Relaxed structures: Pm-3m NdCd(100) on Fm-3m CdF2(111)

5 cells of NdCd(100) on 6 of CdF2(111), with [010] along [10-1]; the film is strained by +3.4% and −0.5% in the plane and −3.0% along its normal. The learned potential PET-MAD placed the film on the substrate, for up to three pairs of terminations. DFT then relaxed up to 6 Å on each side of the interface, with the rest of the substrate held and the rest of the film rigid, and the same atoms of each slab alone.

The interface (56 Cd, 72 F and 20 Nd atoms), relaxed in r2SCAN+rVV10:
148
Lattice="3.8031 0 0 0 19.7617 0 0 0 46.08" pbc="T T F"
F 0.002 0.004 6.501
F 1.903 3.297 6.501
F 0.002 6.591 6.501
F 1.903 9.885 6.501
F 0.002 13.178 6.501
F 1.903 16.472 6.501
Cd 1.905 1.1 7.28
Cd 0.004 4.394 7.28
Cd 1.905 7.687 7.28
Cd 0.004 10.981 7.28
Cd 1.905 14.275 7.28
Cd 0.004 17.568 7.28
F 0.002 2.197 8.075
F 1.904 5.491 8.075
F 0.002 8.784 8.075
F 1.904 12.078 8.075
F 0.002 15.372 8.075
F 1.904 18.665 8.075
F 1.903 1.099 9.619
F 0.001 4.393 9.619
F 1.903 7.686 9.619
F 0.001 10.98 9.619
F 1.903 14.273 9.619
F 0.001 17.567 9.619
Cd 0.001 2.196 10.382
Cd 1.902 5.489 10.382
Cd 0.001 8.783 10.382
Cd 1.902 12.077 10.382
Cd 0.001 15.37 10.382
Cd 1.902 18.664 10.382
F 0 0 11.164
F 1.901 3.293 11.164
F 0 6.587 11.164
F 1.901 9.88 11.164
F 0 13.174 11.164
F 1.901 16.468 11.164
F 0 2.196 12.703
F 1.902 5.489 12.703
F 0 8.783 12.703
F 1.902 12.077 12.703
F 0 15.37 12.703
F 1.902 18.664 12.703
Cd 0 0 13.479
Cd 1.902 3.294 13.479
Cd 0 6.587 13.479
Cd 1.902 9.881 13.479
Cd 0 13.174 13.479
Cd 1.902 16.468 13.479
F 1.902 1.098 14.256
F 0 4.391 14.256
F 1.902 7.685 14.256
F 0 10.979 14.256
F 1.902 14.272 14.256
F 0 17.566 14.256
F 0 0 15.809
F 1.902 3.294 15.809
F 0 6.587 15.809
F 1.902 9.881 15.809
F 0 13.174 15.809
F 1.902 16.468 15.809
Cd 1.902 1.098 16.585
Cd 0 4.391 16.585
Cd 1.902 7.685 16.585
Cd 0 10.979 16.585
Cd 1.902 14.272 16.585
Cd 0 17.566 16.585
F 0 2.196 17.361
F 1.902 5.489 17.361
F 0 8.783 17.361
F 1.902 12.077 17.361
F 0 15.37 17.361
F 1.902 18.664 17.361
F 1.864 1.072 18.911
F 3.747 4.399 18.95
F 0.083 10.873 18.9
F 1.936 14.198 18.927
F 0.087 17.599 18.883
F 1.813 7.799 19.066
Cd 1.872 12.017 19.625
Cd 0.16 15.358 19.642
Cd 3.769 2.153 19.662
Cd 1.755 5.502 19.75
Cd 1.917 18.672 19.656
Cd 3.717 8.793 19.826
F 2.147 16.457 20.319
F 1.871 3.234 20.422
F 3.693 13.023 20.518
F 3.717 19.759 20.544
F 3.58 6.523 20.602
F 2.423 10.384 20.998
F 0.653 8.755 21.936
F 0.998 14.874 21.904
F 3.77 2.154 22.137
F 1.547 5.231 22.256
Cd 1.266 17.227 22.385
Cd 2.934 13.731 22.495
Cd 1.879 3.099 22.661
Cd 3.204 6.793 22.93
Cd 3.234 19.379 22.971
Cd 2.701 9.741 23.194
F 1.13 12.465 23.162
F 2.943 15.831 23.466
F 2.997 3.85 24.614
F 1.233 1.865 24.663
F 3.038 13.135 24.796
F 1.101 5.817 25.067
F 1.161 17.188 25.133
F 1.144 14.582 25.423
Nd 1.135 12.094 25.505
Nd 1.107 8.025 25.559
Nd 3.059 15.886 25.719
Nd 1.227 19.525 25.739
Nd 1.086 3.765 25.952
Cd 3.04 9.948 27.609
Cd 3.057 1.806 27.965
Cd 3.038 5.963 27.963
Cd 3.045 13.635 28.148
Cd 3.07 17.996 28.071
Nd 1.144 7.93 29.626
Nd 1.17 3.934 29.725
Nd 1.143 11.694 29.679
Nd 1.164 15.8 29.676
Nd 1.155 0.026 29.858
Cd 3.057 1.95 31.591
Cd 3.057 5.902 31.591
Cd 3.057 9.854 31.591
Cd 3.057 13.807 31.591
Cd 3.057 17.759 31.591
Nd 1.156 3.926 33.444
Nd 1.156 7.878 33.444
Nd 1.156 11.831 33.444
Nd 1.156 15.783 33.444
Nd 1.156 19.735 33.444
Cd 3.062 1.95 35.421
Cd 3.062 5.902 35.421
Cd 3.062 9.855 35.421
Cd 3.062 13.807 35.421
Cd 3.062 17.759 35.421
Nd 1.156 3.918 37.408
Nd 1.156 7.87 37.408
Nd 1.156 11.823 37.408
Nd 1.156 15.775 37.408
Nd 1.156 19.727 37.408
Cd 3.061 1.941 39.264
Cd 3.061 5.894 39.264
Cd 3.061 9.846 39.264
Cd 3.061 13.798 39.264
Cd 3.061 17.751 39.264

The strained slab of Pm-3m NdCd(100) alone (20 Cd and 20 Nd atoms), relaxed in r2SCAN+rVV10:
40
Lattice="3.8031 0 0 0 19.7617 0 0 0 26.88" pbc="T T F"
Nd 1.223 3.839 6.926
Nd 1.223 7.793 6.929
Nd 1.224 11.745 6.928
Nd 1.223 15.696 6.927
Nd 1.223 19.648 6.933
Cd 3.125 1.869 8.618
Cd 3.125 5.815 8.619
Cd 3.125 9.77 8.616
Cd 3.125 13.723 8.621
Cd 3.125 17.669 8.622
Nd 1.224 3.844 10.591
Nd 1.225 7.795 10.589
Nd 1.224 11.748 10.59
Nd 1.225 15.699 10.592
Nd 1.225 19.653 10.59
Cd 3.126 1.868 12.501
Cd 3.126 5.82 12.501
Cd 3.126 9.773 12.501
Cd 3.126 13.725 12.501
Cd 3.126 17.677 12.501
Nd 1.225 3.844 14.355
Nd 1.225 7.797 14.355
Nd 1.225 11.749 14.355
Nd 1.225 15.701 14.355
Nd 1.225 19.654 14.355
Cd 3.131 1.868 16.331
Cd 3.131 5.821 16.331
Cd 3.131 9.773 16.331
Cd 3.131 13.725 16.331
Cd 3.131 17.678 16.331
Nd 1.225 3.836 18.318
Nd 1.225 7.789 18.318
Nd 1.225 11.741 18.318
Nd 1.225 15.693 18.318
Nd 1.225 19.646 18.318
Cd 3.13 1.86 20.174
Cd 3.13 5.812 20.174
Cd 3.13 9.764 20.174
Cd 3.13 13.717 20.174
Cd 3.13 17.669 20.174
